Relaxed structures from a DFT study of an O vacancy near the interface of SiO2 on 4H-SiC(11-20)

They can include metastable forms and reference structures, such as a clean host or a free molecule. Learned potentials proposed many of the starting structures, and made any amorphous part.

A periodic cell (C160H8O113Si212, charge -2), relaxed in HSE06:
493
Lattice="10.6618 10.0772 0 -10.6618 10.0772 0 0.455 0.5969 26.1351" pbc="T T T"
C -4.253 9.503 0.626
Si -7.866 10.227 0.642
Si 2.793 10.228 0.637
C -7.843 12.141 0.613
C -2.535 12.128 0.639
C 2.814 12.152 0.604
C 8.103 12.198 0.554
Si -4.432 12.746 0.579
Si 4.606 5.182 0.719
C -6.114 7.069 0.67
C 4.57 7.083 0.671
Si -4.319 7.621 0.684
Si 6.39 7.613 0.683
C 6.417 9.532 0.651
Si 8.113 10.291 0.744
Si 4.559 15.26 0.736
Si -0.804 15.417 0.728
Si 1.03 2.626 0.787
C 0.933 4.521 0.8
C -4.336 4.589 0.844
Si -0.735 5.343 0.816
C -0.605 7.205 0.763
C -9.589 9.507 0.768
C 1.076 9.504 0.768
Si -2.549 10.289 0.757
Si 0.997 12.705 0.789
Si 6.326 12.798 0.791
C 0.902 14.604 0.78
C -4.327 14.669 0.797
C -0.621 17.296 0.759
Si 1.182 7.662 0.904
Si 1.159 17.739 0.903
Si -1.675 12.78 2.147
Si 0.124 0.164 2.237
Si -1.641 2.724 2.156
C 3.688 4.546 2.248
C -3.389 7.093 2.24
Si 3.732 7.703 2.25
C -6.992 9.605 2.206
C 3.671 9.613 2.21
C 9.015 9.654 2.25
Si -5.216 10.245 2.155
Si 0.117 10.242 2.238
Si 5.445 10.222 2.174
Si -6.94 12.735 2.193
Si 3.688 12.74 2.195
C -1.647 14.684 2.249
Si -1.626 17.835 2.247
C 0.116 2.049 2.279
C -1.637 4.612 2.294
Si -3.415 5.217 2.328
Si 1.925 5.151 2.297
C 7.274 7.105 2.271
Si -6.949 7.709 2.256
Si -1.611 7.759 2.253
C -1.644 9.627 2.262
C -5.209 12.104 2.277
C 0.117 12.122 2.291
C 5.454 12.113 2.277
C 3.669 14.624 2.252
Si 1.886 15.231 2.284
Si -3.428 15.278 2.26
C 1.991 7.024 2.387
C 1.979 17.1 2.383
C -4.308 9.61 3.73
C 6.353 9.614 3.741
Si -7.86 10.243 3.749
C 8.128 12.16 3.736
Si 1.016 2.673 3.802
C -4.32 4.565 3.829
C 1.018 4.554 3.83
Si -0.746 5.205 3.82
Si 4.586 5.188 3.774
C -6.05 7.093 3.782
C -0.74 7.101 3.802
C 4.614 7.093 3.787
Si -4.283 7.732 3.768
Si 1.041 7.712 3.829
Si 6.384 7.721 3.776
C -9.634 9.603 3.777
C 1.028 9.6 3.778
Si 2.798 10.238 3.754
Si -2.539 10.268 3.767
Si 8.123 10.265 3.767
C -7.873 12.132 3.753
C 2.793 12.131 3.755
C -2.531 12.155 3.755
Si 1.007 12.748 3.8
Si -4.315 12.751 3.755
Si 6.346 12.754 3.792
C -4.311 14.643 3.806
C 1.008 14.631 3.824
Si -0.766 15.279 3.781
Si 4.569 15.272 3.784
C -0.744 17.184 3.794
Si 1.032 17.789 3.827
Si 0.132 0.162 5.309
C 0.124 2.053 5.336
Si -1.647 2.687 5.297
C -1.645 4.573 5.343
C 3.69 4.568 5.322
Si -3.421 5.205 5.34
Si 1.92 5.196 5.34
C -3.407 7.099 5.318
C 7.255 7.098 5.328
Si -6.962 7.722 5.307
Si -1.636 7.73 5.321
Si 3.703 7.716 5.307
C -6.972 9.609 5.298
C -1.648 9.617 5.313
C 3.688 9.607 5.301
C 9.013 9.619 5.309
Si -5.196 10.248 5.278
Si 0.13 10.24 5.311
Si 5.462 10.239 5.288
C -5.197 12.135 5.328
C 0.125 12.129 5.339
C 5.46 12.132 5.328
Si -6.971 12.754 5.289
Si -1.653 12.763 5.295
Si 3.682 12.755 5.295
C 3.683 14.646 5.324
C -1.645 14.652 5.327
Si -3.422 15.276 5.318
Si 1.907 15.275 5.333
Si -1.639 17.802 5.316
C 1.926 7.092 5.359
C 1.924 17.171 5.354
Si 4.582 5.2 6.848
C -6.074 7.097 6.845
C 4.588 7.096 6.848
Si -4.301 7.727 6.841
Si 6.362 7.721 6.844
C -4.311 9.613 6.835
C 6.351 9.612 6.838
Si -7.862 10.243 6.832
Si -2.535 10.248 6.84
Si 2.797 10.24 6.835
Si 8.126 10.245 6.84
C -7.867 12.136 6.839
C 2.793 12.135 6.84
C 8.123 12.139 6.845
Si -0.754 15.282 6.849
Si 1.019 2.682 6.862
C -4.31 4.572 6.873
C 1.024 4.57 6.877
Si -0.749 5.206 6.862
C -0.745 7.101 6.861
Si 1.031 7.723 6.869
C -9.64 9.612 6.854
C 1.021 9.611 6.857
C -2.536 12.14 6.851
Si -4.314 12.759 6.851
Si 1.015 12.759 6.861
Si 6.347 12.76 6.856
C -4.307 14.649 6.866
C 1.021 14.648 6.874
Si 4.577 15.28 6.851
C -0.745 17.179 6.858
Si 1.03 17.8 6.866
C 0.125 2.063 8.409
Si -1.649 2.687 8.382
C -1.641 4.575 8.395
C 3.692 4.571 8.392
Si -3.415 5.207 8.393
Si 1.918 5.204 8.4
C -3.409 7.102 8.382
C 1.922 7.1 8.403
C 7.253 7.101 8.385
Si -6.965 7.723 8.37
Si -1.635 7.728 8.385
Si 3.698 7.721 8.372
C -6.976 9.611 8.377
C -1.647 9.616 8.384
C 3.685 9.61 8.379
C 9.015 9.616 8.382
Si -5.201 10.245 8.37
Si 0.128 10.247 8.387
Si 5.46 10.243 8.373
C -5.204 12.138 8.399
C 0.125 12.14 8.41
C 5.457 12.138 8.397
Si -6.98 12.759 8.37
Si -1.651 12.765 8.382
Si 3.679 12.76 8.371
C 3.689 14.649 8.391
C -1.64 14.654 8.39
Si -3.415 15.282 8.387
Si 1.915 15.282 8.397
C 1.922 17.178 8.4
Si -1.635 17.803 8.382
Si 0.129 20.324 8.386
Si 1.013 2.688 9.946
C -4.302 4.575 9.934
C 1.03 4.576 9.944
Si -0.744 5.208 9.918
Si 4.586 5.202 9.92
C -6.068 7.097 9.898
C -0.737 7.103 9.921
C 4.594 7.096 9.9
Si -4.294 7.728 9.908
Si 1.034 7.729 9.928
Si 6.368 7.726 9.909
C -9.648 9.621 9.93
C -4.316 9.617 9.916
C 1.013 9.621 9.931
C 6.346 9.617 9.916
Si -7.87 10.242 9.909
Si -2.539 10.248 9.912
Si 2.791 10.241 9.911
Si 8.123 10.246 9.911
C -7.876 12.134 9.903
C -2.543 12.142 9.926
C 2.786 12.134 9.903
C 8.118 12.141 9.924
Si -4.319 12.763 9.932
Si 1.012 12.766 9.945
Si 6.343 12.764 9.932
C -4.301 14.652 9.932
C 1.029 14.653 9.941
Si -0.745 15.285 9.913
Si 4.585 15.281 9.92
C -0.736 17.18 9.919
Si 1.034 17.806 9.925
C -3.379 7.106 11.439
C 7.283 7.105 11.438
Si -6.955 7.714 11.421
Si 3.707 7.713 11.422
C -1.655 9.623 11.45
C 9.008 9.623 11.448
Si -5.219 10.253 11.445
Si 5.442 10.252 11.445
Si -6.994 12.758 11.428
Si 3.667 12.758 11.427
C -1.627 14.657 11.45
Si -1.609 17.813 11.45
C 0.11 2.081 11.51
Si -1.66 2.692 11.456
C -1.627 4.58 11.452
C 3.697 4.563 11.459
Si -3.404 5.209 11.458
Si 1.932 5.21 11.471
C 1.932 7.104 11.459
Si -1.609 7.737 11.451
C -6.983 9.604 11.45
C 3.679 9.604 11.451
Si 0.12 10.259 11.466
C -5.219 12.144 11.479
C 5.443 12.145 11.477
C 0.109 12.159 11.51
Si -1.661 12.769 11.456
C 3.697 14.64 11.457
Si -3.404 15.285 11.456
Si 1.93 15.288 11.469
C 1.932 17.182 11.456
Si 0.12 20.336 11.466
C -6.009 7.038 12.892
C 4.653 7.038 12.894
Si -4.276 7.743 12.945
Si 6.386 7.742 12.943
C -7.929 12.114 12.909
C 2.733 12.114 12.907
C -4.283 4.573 13.012
C 1.082 4.625 13.045
Si -0.71 5.234 12.959
Si 4.599 5.16 12.998
C -0.704 7.116 12.995
Si 1.077 7.747 13.005
C -4.357 9.632 12.979
C 0.999 9.623 13.002
C 6.305 9.633 12.978
Si -7.896 10.235 12.98
Si -2.578 10.23 12.977
Si 2.765 10.235 12.98
Si 8.084 10.229 12.976
C -2.579 12.127 12.99
C 8.082 12.127 12.989
Si -4.333 12.766 13.029
Si 6.329 12.767 13.028
C -4.283 14.65 13.012
C 1.082 14.701 13.043
Si 4.599 15.238 12.996
Si -0.711 15.311 12.958
C -0.704 17.193 12.993
Si 1.077 17.824 13.002
C 0.999 19.7 13.001
Si 1.015 2.726 13.056
Si 1.015 12.803 13.054
Si -1.686 2.737 14.431
Si -6.8 7.688 14.386
Si 3.863 7.689 14.389
Si -7.093 12.677 14.427
Si 3.569 12.678 14.425
Si -1.685 12.814 14.432
C -1.625 4.618 14.466
Si -3.377 5.307 14.486
C -3.4 7.168 14.495
C 2.081 7.214 14.527
C 7.264 7.167 14.49
Si -1.64 7.707 14.513
C -6.948 9.529 14.476
C 3.714 9.53 14.476
C -1.674 9.562 14.457
C 8.988 9.561 14.456
Si 0.035 10.223 14.498
Si 10.697 10.222 14.499
C -1.625 14.694 14.466
Si -3.377 15.384 14.485
C 2.079 17.289 14.522
Si -1.638 17.782 14.512
C 0.058 2.044 14.586
C 3.726 4.502 14.584
Si 1.995 5.333 14.588
Si -5.218 10.227 14.564
Si 5.443 10.229 14.561
C -5.306 12.125 14.557
C 0.06 12.121 14.584
C 5.355 12.126 14.554
C 3.725 14.58 14.581
Si 1.994 15.409 14.585
H -2.166 9.938 15.361
H 8.496 9.936 15.36
H -7.782 12.167 15.628
H 2.879 12.168 15.626
O -5.901 7.277 15.723
O 4.766 7.282 15.725
O -4.231 5.014 15.847
O 0.961 5.069 15.814
O -0.961 6.932 15.837
O -7.605 9.484 15.783
O -4.463 9.477 15.818
O 0.563 9.473 15.848
O 3.059 9.488 15.784
O 6.202 9.482 15.814
O -4.23 15.092 15.846
O 0.962 15.144 15.811
O -0.96 17.005 15.835
O 0.562 19.546 15.848
Si -0.644 5.326 15.896
O -5.183 12.772 15.853
O 5.476 12.774 15.851
Si -0.644 15.398 15.896
Si 1.785 18.491 15.949
O 0.331 2.446 15.973
Si -4.367 7.833 15.965
Si 6.302 7.839 15.957
Si 1.786 8.418 15.953
O -2.203 12.426 15.956
O 8.454 12.43 15.954
O 0.336 12.52 15.97
Si -5.669 14.359 15.984
Si 4.99 14.36 15.98
Si -0.978 2.827 16.929
Si -0.971 12.896 16.93
O -1.061 4.445 17.199
O -1.055 14.514 17.2
O 1.663 7.637 17.348
O 1.661 17.698 17.337
O 4.372 4.596 17.425
O -3.732 7.515 17.425
O 6.959 7.526 17.407
O 4.367 14.679 17.418
O -0.98 2.109 18.335
O -0.964 12.167 18.331
Si -3.517 8.135 18.923
Si 7.175 8.133 18.909
Si 1.717 17.89 18.939
Si 1.709 7.827 18.951
O -2.078 8.885 18.992
O 8.597 8.917 18.986
Si -6.112 14.372 18.997
Si 4.538 14.381 18.99
O -7.376 8.076 19.21
O 3.276 8.098 19.233
O 5.85 9.029 19.163
O -4.826 9.062 19.153
O 0.594 8.939 19.336
O -6.65 12.906 19.309
O 3.924 12.952 19.317
O 0.611 19.01 19.321
O -4.556 14.438 19.389
O 6.1 14.385 19.369
O -6.953 10.46 19.625
O 3.771 10.493 19.58
O 1.384 6.506 19.831
O 1.393 16.57 19.825
Si -1.333 2.158 19.909
O 3.711 5.348 19.855
Si -6.274 9.046 19.866
Si 4.398 9.062 19.864
Si -1.338 12.227 19.903
O 3.754 15.47 19.858
Si -0.849 9.233 20.015
Si -0.826 19.325 20.003
O 7.248 7.049 20.086
O -3.487 7.079 20.132
O -2.883 12.59 20.117
O 7.779 12.566 20.153
O 1.729 2.033 20.274
Si -7.346 11.844 20.276
Si 3.3 11.836 20.269
O 1.704 12.029 20.302
O -1 10.767 20.448
O 9.709 10.784 20.44
O -0.475 3.246 20.726
O -0.47 13.309 20.714
Si -3.788 13.798 20.668
Si 6.866 13.784 20.665
Si 2.457 5.741 20.788
Si 2.468 15.801 20.776
Si 1 3.017 21.329
O -2.944 4.889 21.335
Si 0.997 13.062 21.331
O 1.746 4.444 21.409
O -0.926 8.444 21.407
O -6.096 8.663 21.42
O 4.546 8.726 21.431
O 1.785 14.471 21.353
O -2.942 14.964 21.373
O -0.894 18.558 21.405
Si -3.498 6.377 21.592
Si -3.478 16.469 21.566
O 3.745 11.845 21.813
O -6.919 11.858 21.823
O -4.843 13.303 21.752
O 5.811 13.315 21.765
O 3.02 6.656 21.997
O 3.01 16.7 22.01
O 5.648 6.448 22.074
O -5.015 6.391 22.163
Si -6.271 7.385 22.397
Si 4.399 7.424 22.385
O -2.554 7.039 22.713
Si -5.637 12.281 22.702
Si 5.007 12.29 22.703
O -2.528 17.149 22.66
O 1.012 2.337 22.799
Si -1.672 8.387 22.84
O 0.999 12.418 22.81
Si -1.653 18.482 22.83
O -4.743 10.999 23.015
O 5.918 11.026 23.044
O -2.655 9.611 23.146
O 8.009 9.625 23.14
O -6.283 7.891 23.919
O 4.396 7.91 23.913
O -0.533 8.274 23.988
Si -3.453 10.765 23.977
Si 7.214 10.755 23.979
O -2.581 12.11 24.017
O 8.093 12.121 23.972
O -6.111 13 24.039
O 4.51 13.003 24.046
O -0.514 18.399 23.973
O -0.601 3.779 24.09
O -0.68 13.818 24.119
Si 0.881 3.138 24.202
Si 0.793 13.221 24.209
H -3.895 15.829 24.207
O 2.255 3.989 24.389
O 2.188 14.097 24.372
O -3.056 4.562 24.469
Si -1.996 3.313 24.794
Si -2.134 13.45 24.916
Si 3.601 13.745 25.143
Si -6.966 13.729 25.178
Si -6.709 8.348 25.401
Si 3.979 8.345 25.407
Si -0.367 8.966 25.438
O -4.187 10.367 25.391
O 6.494 10.485 25.428
Si -2.976 15.762 25.355
Si -0.39 19.05 25.441
Si -2.894 5.784 25.548
O -3.214 7.398 25.495
O -6.807 9.98 25.5
O 3.871 9.986 25.503
O 9.148 10.14 25.549
O 4.261 5.127 25.564
O 7.597 7.497 25.583
O 0.964 9.932 25.561
O -1.526 10.072 25.578
O 4.305 15.162 25.555
O -1.299 15.804 25.587
O 0.951 20.017 25.568
O 0.758 2.441 25.662
O -1.288 5.631 25.725
O 2.485 7.741 25.725
O 0.78 12.496 25.659
O 2.47 17.813 25.727
H 6.012 12.962 25.758
H 1.895 15.585 26.047
H 1.917 5.511 26.065
